Relaxed crystal structures

SrRh4Sb2 (P42/mnm), relaxed in r2SCAN:
{"group": "P4_2/mnm", "cell": {"a": 8.116, "c": 4.033}, "sites": [["Sr", "2a", 0, 0, 0], ["Rh", "8i", 0.1519, 0.5765, 0], ["Sb", "4f", 0.2724, 0.2724, 0]]}

ScRhSb (Pnma), relaxed in PBEsol:
{"group": "Pnma", "cell": {"a": 6.663, "b": 4.404, "c": 7.661}, "sites": [["Sc", "4c", -0.0023, 0.25, 0.2079], ["Rh", "4c", 0.1915, 0.25, 0.5798], ["Sb", "4c", 0.7887, 0.25, 0.5939]]}

Rh3Pb2Sb (P6/mmm), relaxed in r2SCAN:
{"group": "P6/mmm", "cell": {"a": 5.589, "c": 4.537}, "sites": [["Rh", "3f", 0.5, 0, 0], ["Sb", "1a", 0, 0, 0], ["Pb", "2d", "1/3", "2/3", 0.5]]}

TmRhSb (Pnma), relaxed in r2SCAN:
{"group": "Pnma", "cell": {"a": 7.046, "b": 4.502, "c": 7.764}, "sites": [["Tm", "4c", 0.0089, 0.25, 0.2027], ["Rh", "4c", 0.3039, 0.25, 0.9183], ["Sb", "4c", 0.1963, 0.25, 0.5922]]}

La2Rh4Sb3 (Cmce), relaxed in r2SCAN:
{"group": "Cmce", "cell": {"a": 6.232, "b": 16.166, "c": 7.373}, "sites": [["La", "8f", 0, 0.1028, 0.4219], ["Rh", "8e", 0.25, 0.4266, 0.25], ["Rh", "8f", 0, 0.1723, 0.0147], ["Sb", "4a", 0, 0, 0], ["Sb", "8e", 0.25, 0.2611, 0.25]]}
